Relaxed structures: Fm-3m NaCl(100) on F-43m CdS(100)

9 cells of NaCl(100) on 8 of CdS(100), with [01-1] along [001]; the film is strained by −0.4% and −0.4% in the plane and +0.4% along its normal. The learned potential PET-MAD placed the film on the substrate, for up to three pairs of terminations. DFT then relaxed up to 6 Å on each side of the interface, with the rest of the substrate held and the rest of the film rigid, and the same atoms of each slab alone.

The interface (64 Cd, 63 Cl, 63 Na and 64 S atoms), relaxed in r2SCAN+rVV10:
254
Lattice="8.2902 8.2902 0 -8.2902 8.2902 0 0 0 53.76" pbc="T T F"
Cd 0.002 8.282 6.545
Cd -4.143 12.427 6.545
Cd 4.147 12.427 6.545
Cd 0.002 16.572 6.545
S -1.817 4.143 6.745
S 1.823 4.144 6.749
S -5.963 8.288 6.745
S -2.323 8.289 6.749
S 2.328 8.288 6.745
S 5.968 8.289 6.749
S -1.817 12.433 6.745
S 1.823 12.434 6.749
Cd -2.072 2.071 8.239
Cd -6.217 6.216 8.239
Cd -2.072 6.214 8.236
Cd 2.074 6.216 8.239
Cd -6.217 10.359 8.236
Cd -2.072 10.361 8.239
Cd 2.073 10.359 8.236
Cd -2.072 14.504 8.236
S 0.001 2.061 9.721
S -4.144 6.206 9.721
S 0 6.23 9.721
S 4.146 6.206 9.721
S -4.145 10.375 9.721
S 0.001 10.351 9.721
S 4.145 10.375 9.721
S 0 14.52 9.721
Cd 0 0 11.171
Cd -4.145 4.145 11.171
Cd 0 4.145 11.171
Cd 4.145 4.145 11.171
Cd -4.145 8.29 11.171
Cd 0 8.29 11.171
Cd 4.145 8.29 11.171
Cd 0 12.435 11.171
S -2.072 4.145 12.636
S 2.072 4.145 12.636
S -6.218 8.29 12.636
S -2.072 8.29 12.636
S 2.072 8.29 12.636
S 6.218 8.29 12.636
S -2.073 12.435 12.636
S 2.073 12.435 12.636
Cd -2.072 2.072 14.102
Cd 2.072 2.072 14.102
Cd -6.218 6.218 14.102
Cd -2.072 6.218 14.102
Cd 2.073 6.218 14.102
Cd 6.218 6.218 14.102
Cd -2.072 10.363 14.102
Cd 2.072 10.363 14.102
S 0 2.072 15.567
S -4.145 6.218 15.567
S 0 6.218 15.567
S 4.145 6.218 15.567
S -4.145 10.363 15.567
S 0 10.363 15.567
S 4.145 10.363 15.567
S 0 14.508 15.567
Cd 0 0 17.033
Cd -4.145 4.145 17.033
Cd 0 4.145 17.033
Cd 4.145 4.145 17.033
Cd -4.145 8.29 17.033
Cd 0 8.29 17.033
Cd 4.145 8.29 17.033
Cd 0 12.435 17.033
S -2.072 4.145 18.498
S 2.072 4.145 18.498
S -6.218 8.29 18.498
S -2.072 8.29 18.498
S 2.072 8.29 18.498
S 6.218 8.29 18.498
S -2.073 12.435 18.498
S 2.073 12.435 18.498
Cd -2.072 2.072 19.964
Cd 2.072 2.072 19.964
Cd -6.218 6.218 19.964
Cd -2.072 6.218 19.964
Cd 2.073 6.218 19.964
Cd 6.218 6.218 19.964
Cd -2.072 10.363 19.964
Cd 2.072 10.363 19.964
S 0 2.072 21.429
S -4.145 6.218 21.429
S 0 6.218 21.429
S 4.145 6.218 21.429
S -4.145 10.363 21.429
S 0 10.363 21.429
S 4.145 10.363 21.429
S 0 14.508 21.429
Cd 0 0 22.895
Cd -4.145 4.145 22.895
Cd 0 4.145 22.895
Cd 4.145 4.145 22.895
Cd -4.145 8.29 22.895
Cd 0 8.29 22.895
Cd 4.145 8.29 22.895
Cd 0 12.435 22.895
S -2.06 4.237 24.344
S 2.06 4.238 24.344
S -6.196 8.292 24.288
S 6.195 8.293 24.289
S -2.061 12.347 24.344
S 2.061 12.347 24.344
S -2.077 8.292 24.427
S 2.077 8.292 24.428
Cd -2.091 2.116 25.677
Cd 2.092 2.115 25.675
Cd -2.092 14.469 25.675
Cd 2.091 14.47 25.675
Cd 2.073 10.347 25.95
Cd -2.076 6.238 25.95
Cd 2.074 6.238 25.951
Cd -2.075 10.347 25.951
S 0.001 1.663 27.084
S 0 14.927 27.081
S -4.256 5.969 27.306
S 4.255 5.969 27.307
S -4.255 10.621 27.305
S 4.254 10.621 27.305
S -0.001 6.279 27.48
S -0.001 10.312 27.48
Cd -4.517 8.295 27.69
Cd 4.514 8.295 27.689
Cd 0.001 3.926 27.766
Cd 0 12.665 27.763
Na -0.004 0.011 29.62
Cl -5.536 8.3 30.246
Cl 5.524 8.3 30.246
Na -5.424 5.476 30.329
Na 5.407 5.473 30.31
Na -5.424 11.125 30.333
Na 5.406 11.128 30.31
Cl -0.007 2.938 30.374
Cl -0.008 13.662 30.372
Cl -2.715 5.565 30.523
Cl 2.701 5.563 30.522
Cl -2.716 11.038 30.524
Cl 2.7 11.039 30.522
Na -0.007 5.691 30.562
Na -2.672 8.302 30.628
Na 2.659 8.301 30.626
Na -0.007 10.912 30.565
Cl -0.007 8.302 30.669
Cl -0.007 0.012 33.136
Na -0.01 2.764 33.212
Cl 2.75 2.752 33.195
Cl -5.54 5.561 33.194
Cl 5.524 5.561 33.192
Na -5.574 8.301 33.224
Na 5.56 8.302 33.221
Cl 5.524 11.043 33.192
Na -0.009 13.841 33.209
Na -2.771 5.519 33.256
Cl -0.007 5.528 33.314
Na 2.757 5.521 33.256
Cl -2.811 8.302 33.309
Na -0.007 8.303 33.339
Cl 2.796 8.302 33.309
Na -2.771 11.086 33.257
Cl -0.007 11.076 33.315
Na 2.758 11.084 33.256
Na -0.008 0.012 36.039
Na -2.772 2.776 36.039
Cl -0.008 2.776 36.039
Na 2.755 2.776 36.039
Na -5.535 5.539 36.039
Cl -2.772 5.539 36.039
Na -0.008 5.539 36.039
Cl 2.755 5.539 36.039
Na 5.519 5.539 36.039
Cl -5.535 8.302 36.039
Na -2.772 8.302 36.039
Cl -0.008 8.302 36.039
Na 2.755 8.302 36.039
Cl 5.519 8.302 36.039
Cl -2.772 11.066 36.039
Na -0.008 11.066 36.039
Cl 2.755 11.066 36.039
Cl -0.008 13.829 36.039
Cl -0.008 0.012 38.827
Cl -2.772 2.776 38.827
Na -0.008 2.776 38.827
Cl 2.755 2.776 38.827
Cl -5.535 5.539 38.827
Na -2.772 5.539 38.827
Cl -0.008 5.539 38.827
Na 2.755 5.539 38.827
Cl 5.519 5.539 38.827
Na -5.535 8.302 38.827
Cl -2.772 8.302 38.827
Na -0.008 8.302 38.827
Cl 2.755 8.302 38.827
Na 5.519 8.302 38.827
Na -2.772 11.066 38.827
Cl -0.008 11.066 38.827
Na 2.755 11.066 38.827
Na -0.008 13.829 38.827
Na -0.008 0.012 41.614
Na -2.772 2.776 41.614
Cl -0.008 2.776 41.614
Na 2.755 2.776 41.614
Na -5.535 5.539 41.614
Cl -2.772 5.539 41.614
Na -0.008 5.539 41.614
Cl 2.755 5.539 41.614
Na 5.519 5.539 41.614
Cl -5.535 8.302 41.614
Na -2.772 8.302 41.614
Cl -0.008 8.302 41.614
Na 2.755 8.302 41.614
Cl 5.519 8.302 41.614
Cl -2.772 11.066 41.614
Na -0.008 11.066 41.614
Cl 2.755 11.066 41.614
Cl -0.008 13.829 41.614
Cl -0.004 0.013 44.387
Cl -2.767 2.777 44.387
Na 0.004 2.782 44.418
Cl 2.759 2.777 44.387
Cl -5.531 5.54 44.387
Na -2.759 5.546 44.418
Cl -0.004 5.54 44.387
Na 2.768 5.546 44.418
Cl 5.523 5.54 44.387
Na -5.523 8.309 44.418
Cl -2.767 8.303 44.387
Na 0.004 8.309 44.418
Cl 2.759 8.303 44.387
Na 5.531 8.309 44.418
Na -2.759 11.072 44.418
Cl -0.004 11.067 44.387
Na 2.768 11.072 44.418
Na 0.004 13.836 44.418
Na -0.003 0.015 47.132
Na -2.766 2.778 47.132
Na 2.76 2.778 47.132
Na -5.53 5.541 47.132
Na -0.003 5.541 47.132
Na 5.524 5.541 47.132
Na -2.766 8.305 47.132
Na 2.76 8.305 47.132
Na -0.003 11.068 47.132
Cl -0.003 2.776 47.239
Cl -2.767 5.54 47.239
Cl 2.76 5.54 47.239
Cl -5.53 8.303 47.239
Cl -0.003 8.303 47.239
Cl 5.523 8.303 47.239
Cl -2.767 11.066 47.239
Cl 2.76 11.066 47.239
Cl -0.003 13.83 47.239

The strained slab of Fm-3m NaCl(100) alone (63 Cl and 63 Na atoms), relaxed in r2SCAN+rVV10:
126
Lattice="8.2902 8.2902 0 -8.2902 8.2902 0 0 0 30.24" pbc="T T F"
Cl -0.009 2.775 6.719
Cl -2.769 5.538 6.711
Cl 2.757 5.537 6.713
Cl -5.531 8.302 6.716
Cl -0.005 8.301 6.711
Cl 5.518 8.303 6.716
Cl -2.77 11.065 6.713
Cl 2.756 11.068 6.712
Cl -0.007 13.829 6.71
Na -0.008 0.01 6.82
Na -2.775 2.776 6.827
Na 2.756 2.777 6.819
Na -5.533 5.539 6.821
Na -0.008 5.539 6.821
Na 5.519 5.539 6.826
Na -2.768 8.303 6.821
Na 2.758 8.298 6.819
Na -0.005 11.066 6.819
Na -0.006 2.778 9.512
Na -2.769 5.54 9.523
Na 2.759 5.543 9.523
Na -5.533 8.308 9.525
Na -0.006 8.303 9.519
Na 5.522 8.303 9.523
Na -2.772 11.066 9.52
Na 2.755 11.07 9.523
Na -0.002 13.829 9.52
Cl -0.007 0.012 9.557
Cl -2.773 2.777 9.56
Cl 2.757 2.777 9.558
Cl -5.534 5.54 9.558
Cl -0.006 5.539 9.557
Cl 5.52 5.539 9.56
Cl -2.77 8.302 9.558
Cl 2.755 8.303 9.558
Cl -0.007 11.066 9.556
Na -0.009 0.013 12.33
Na -2.773 2.777 12.33
Cl -0.009 2.777 12.33
Na 2.754 2.777 12.33
Na -5.536 5.54 12.33
Cl -2.773 5.54 12.33
Na -0.009 5.54 12.33
Cl 2.754 5.54 12.33
Na 5.517 5.54 12.33
Cl -5.536 8.304 12.33
Na -2.773 8.304 12.33
Cl -0.009 8.304 12.33
Na 2.754 8.304 12.33
Cl 5.517 8.304 12.33
Cl -2.773 11.067 12.33
Na -0.009 11.067 12.33
Cl 2.754 11.067 12.33
Cl -0.009 13.83 12.33
Cl -0.009 0.013 15.118
Cl -2.773 2.777 15.118
Na -0.009 2.777 15.118
Cl 2.754 2.777 15.118
Cl -5.536 5.54 15.118
Na -2.773 5.54 15.118
Cl -0.009 5.54 15.118
Na 2.754 5.54 15.118
Cl 5.517 5.54 15.118
Na -5.536 8.304 15.118
Cl -2.773 8.304 15.118
Na -0.009 8.304 15.118
Cl 2.754 8.304 15.118
Na 5.517 8.304 15.118
Na -2.773 11.067 15.118
Cl -0.009 11.067 15.118
Na 2.754 11.067 15.118
Na -0.009 13.83 15.118
Na -0.009 0.013 17.905
Na -2.773 2.777 17.905
Cl -0.009 2.777 17.905
Na 2.754 2.777 17.905
Na -5.536 5.54 17.905
Cl -2.773 5.54 17.905
Na -0.009 5.54 17.905
Cl 2.754 5.54 17.905
Na 5.517 5.54 17.905
Cl -5.536 8.304 17.905
Na -2.773 8.304 17.905
Cl -0.009 8.304 17.905
Na 2.754 8.304 17.905
Cl 5.517 8.304 17.905
Cl -2.773 11.067 17.905
Na -0.009 11.067 17.905
Cl 2.754 11.067 17.905
Cl -0.009 13.83 17.905
Cl -0.005 0.015 20.678
Cl -2.769 2.778 20.678
Na 0.003 2.784 20.709
Cl 2.758 2.778 20.678
Cl -5.532 5.541 20.678
Na -2.76 5.547 20.709
Cl -0.005 5.541 20.678
Na 2.766 5.547 20.709
Cl 5.522 5.541 20.678
Na -5.524 8.31 20.709
Cl -2.769 8.305 20.678
Na 0.003 8.31 20.709
Cl 2.758 8.305 20.678
Na 5.53 8.31 20.709
Na -2.76 11.074 20.709
Cl -0.005 11.068 20.678
Na 2.766 11.074 20.709
Na 0.003 13.837 20.709
Na -0.004 0.016 23.422
Na -2.768 2.779 23.422
Na 2.759 2.779 23.422
Na -5.531 5.543 23.422
Na -0.004 5.543 23.422
Na 5.523 5.543 23.422
Na -2.768 8.306 23.422
Na 2.759 8.306 23.422
Na -0.004 11.069 23.422
Cl -0.005 2.777 23.53
Cl -2.768 5.541 23.53
Cl 2.759 5.541 23.53
Cl -5.531 8.304 23.53
Cl -0.004 8.304 23.53
Cl 5.522 8.304 23.53
Cl -2.768 11.068 23.53
Cl 2.759 11.068 23.53
Cl -0.004 13.831 23.53

The interface (64 Cd, 63 Cl, 63 Na and 64 S atoms), relaxed in r2SCAN+rVV10:
254
Lattice="8.2902 8.2902 0 -8.2902 8.2902 0 0 0 57.6" pbc="T T F"
S 1.972 4.136 7.09
S -2.173 8.281 7.09
S 6.117 8.281 7.09
S 1.972 12.426 7.09
Cd 2.097 2.537 8.848
Cd 2.101 5.748 8.837
Cd -2.048 6.682 8.848
Cd 6.242 6.682 8.848
Cd -2.044 9.894 8.837
Cd 6.246 9.894 8.837
Cd 2.097 10.827 8.848
Cd 2.101 14.039 8.837
S 0.016 6.221 10.248
S -4.129 10.366 10.248
S 4.161 10.366 10.248
S 0.016 14.511 10.248
S 0.008 2.068 10.251
S -4.137 6.213 10.251
S 4.154 6.213 10.251
S 0.008 10.358 10.251
Cd -4.126 4.144 11.725
Cd -0.021 4.146 11.72
Cd -8.271 8.289 11.725
Cd -4.167 8.291 11.72
Cd 0.019 8.289 11.725
Cd 4.124 8.291 11.72
Cd -4.126 12.434 11.725
Cd -0.021 12.436 11.72
S -2.072 4.145 13.178
S 2.072 4.145 13.178
S -6.218 8.29 13.178
S -2.072 8.29 13.178
S 2.072 8.29 13.178
S 6.218 8.29 13.178
S -2.073 12.435 13.178
S 2.073 12.435 13.178
Cd -2.072 2.072 14.643
Cd 2.072 2.072 14.643
Cd -6.218 6.218 14.643
Cd -2.072 6.218 14.643
Cd 2.073 6.218 14.643
Cd 6.218 6.218 14.643
Cd -2.072 10.363 14.643
Cd 2.072 10.363 14.643
S 0 2.072 16.109
S -4.145 6.218 16.109
S 0 6.218 16.109
S 4.145 6.218 16.109
S -4.145 10.363 16.109
S 0 10.363 16.109
S 4.145 10.363 16.109
S 0 14.508 16.109
Cd 0 0 17.574
Cd -4.145 4.145 17.574
Cd 0 4.145 17.574
Cd 4.145 4.145 17.574
Cd -4.145 8.29 17.574
Cd 0 8.29 17.574
Cd 4.145 8.29 17.574
Cd 0 12.435 17.574
S -2.072 4.145 19.04
S 2.072 4.145 19.04
S -6.218 8.29 19.04
S -2.072 8.29 19.04
S 2.072 8.29 19.04
S 6.218 8.29 19.04
S -2.073 12.435 19.04
S 2.073 12.435 19.04
Cd -2.072 2.072 20.505
Cd 2.072 2.072 20.505
Cd -6.218 6.218 20.505
Cd -2.072 6.218 20.505
Cd 2.073 6.218 20.505
Cd 6.218 6.218 20.505
Cd -2.072 10.363 20.505
Cd 2.072 10.363 20.505
S 0 2.072 21.971
S -4.145 6.218 21.971
S 0 6.218 21.971
S 4.145 6.218 21.971
S -4.145 10.363 21.971
S 0 10.363 21.971
S 4.145 10.363 21.971
S 0 14.508 21.971
Cd 0 0 23.436
Cd -4.145 4.145 23.436
Cd 0 4.145 23.436
Cd 4.145 4.145 23.436
Cd -4.145 8.29 23.436
Cd 0 8.29 23.436
Cd 4.145 8.29 23.436
Cd 0 12.435 23.436
S -2.072 4.145 24.902
S 2.072 4.145 24.902
S -6.218 8.29 24.902
S -2.072 8.29 24.902
S 2.072 8.29 24.902
S 6.218 8.29 24.902
S -2.073 12.435 24.902
S 2.073 12.435 24.902
Cd 2.112 6.207 26.341
Cd -2.078 10.353 26.318
Cd 2.029 14.497 26.342
Cd 2.023 2.094 26.373
Cd -2.076 6.238 26.364
Cd 6.216 6.242 26.389
Cd 2.118 10.384 26.371
Cd 6.216 10.351 26.365
S -0.005 10.287 27.748
S 0.03 6.141 27.773
S -4.181 6.154 27.778
S -4.146 10.296 27.754
S -0.029 2.007 27.891
S 4.139 6.17 27.887
S 4.17 10.307 27.891
S 0.001 14.447 27.888
Cd -4.479 8.168 29.205
Cd 0.323 8.156 29.196
Cd -0.45 12.25 29.215
Cd -3.698 12.268 29.212
Cd -0.451 4.049 29.253
Cd -3.698 4.062 29.254
Cd -7.717 8.151 29.28
Cd 3.559 8.168 29.276
S -2.071 4.915 30.774
S -6.065 8.777 30.877
S 1.899 8.768 30.876
S -2.074 12.459 30.94
Cl -2.13 8.103 33.522
Cl -4.928 5.302 33.596
Cl 0.665 5.306 33.608
Cl -2.134 2.51 33.72
Na -2.131 5.303 33.687
Na -4.936 8.09 33.673
Na 0.675 8.091 33.68
Cl -4.895 10.89 33.686
Na -2.131 10.895 33.685
Cl 0.632 10.886 33.685
Na 0.637 2.547 33.815
Cl -7.728 8.078 33.812
Cl 3.463 8.077 33.835
Na 3.388 10.834 33.815
Na 3.414 5.337 33.88
Na 0.608 13.625 33.87
Cl -2.136 13.678 33.95
Na 6.157 8.092 33.962
Na -2.134 8.096 36.442
Na -2.134 2.572 36.528
Na -4.89 5.333 36.488
Cl -2.134 5.336 36.488
Na 0.622 5.334 36.492
Cl -4.888 8.086 36.493
Cl 0.62 8.087 36.498
Na -4.887 10.848 36.507
Cl -2.133 10.838 36.522
Na 0.62 10.848 36.507
Cl 0.634 2.575 36.555
Cl 3.372 5.32 36.596
Na -7.655 8.092 36.565
Na 3.388 8.092 36.574
Cl 6.158 8.107 36.645
Cl 3.389 10.867 36.556
Na -2.134 13.611 36.619
Cl 0.65 13.612 36.59
Cl -2.134 2.565 39.337
Na 0.63 2.565 39.337
Cl -4.897 5.329 39.337
Na -2.134 5.329 39.337
Cl 0.63 5.329 39.337
Na 3.393 5.329 39.337
Cl -7.66 8.092 39.337
Na -4.897 8.092 39.337
Cl -2.134 8.092 39.337
Na 0.63 8.092 39.337
Cl 3.393 8.092 39.337
Na 6.157 8.092 39.337
Cl -4.897 10.856 39.337
Na -2.134 10.856 39.337
Cl 0.63 10.856 39.337
Na 3.393 10.856 39.337
Cl -2.134 13.619 39.337
Na 0.63 13.619 39.337
Na -2.134 2.565 42.124
Cl 0.63 2.565 42.124
Na -4.897 5.329 42.124
Cl -2.134 5.329 42.124
Na 0.63 5.329 42.124
Cl 3.393 5.329 42.124
Na -7.66 8.092 42.124
Cl -4.897 8.092 42.124
Na -2.134 8.092 42.124
Cl 0.63 8.092 42.124
Na 3.393 8.092 42.124
Cl 6.157 8.092 42.124
Na -4.897 10.856 42.124
Cl -2.134 10.856 42.124
Na 0.63 10.856 42.124
Cl 3.393 10.856 42.124
Na -2.134 13.619 42.124
Cl 0.63 13.619 42.124
Cl -2.134 2.565 44.911
Na 0.63 2.565 44.911
Cl -4.897 5.329 44.911
Na -2.134 5.329 44.911
Cl 0.63 5.329 44.911
Na 3.393 5.329 44.911
Cl -7.66 8.092 44.911
Na -4.897 8.092 44.911
Cl -2.134 8.092 44.911
Na 0.63 8.092 44.911
Cl 3.393 8.092 44.911
Na 6.157 8.092 44.911
Cl -4.897 10.856 44.911
Na -2.134 10.856 44.911
Cl 0.63 10.856 44.911
Na 3.393 10.856 44.911
Cl -2.134 13.619 44.911
Na 0.63 13.619 44.911
Na -2.121 2.572 47.715
Cl 0.634 2.567 47.685
Na -4.885 5.336 47.715
Cl -2.129 5.33 47.685
Na 0.642 5.336 47.715
Cl 3.397 5.33 47.685
Na -7.648 8.099 47.715
Cl -4.893 8.093 47.685
Na -2.121 8.099 47.715
Cl 0.634 8.093 47.685
Na 3.405 8.099 47.715
Cl 6.161 8.093 47.685
Na -4.885 10.862 47.715
Cl -2.129 10.857 47.685
Na 0.642 10.862 47.715
Cl 3.397 10.857 47.685
Na -2.121 13.626 47.715
Cl 0.634 13.62 47.685
Na 0.635 2.568 50.429
Na -2.128 5.331 50.429
Na 3.398 5.331 50.429
Na -4.892 8.095 50.429
Na 0.635 8.095 50.429
Na 6.162 8.095 50.429
Na -2.129 10.858 50.429
Na 3.398 10.858 50.429
Na 0.635 13.621 50.429
Cl -2.129 2.566 50.536
Cl -4.892 5.329 50.536
Cl 0.635 5.329 50.536
Cl -7.656 8.093 50.536
Cl -2.129 8.093 50.536
Cl 3.398 8.093 50.536
Cl -4.892 10.856 50.536
Cl 0.635 10.856 50.536
Cl -2.129 13.62 50.536
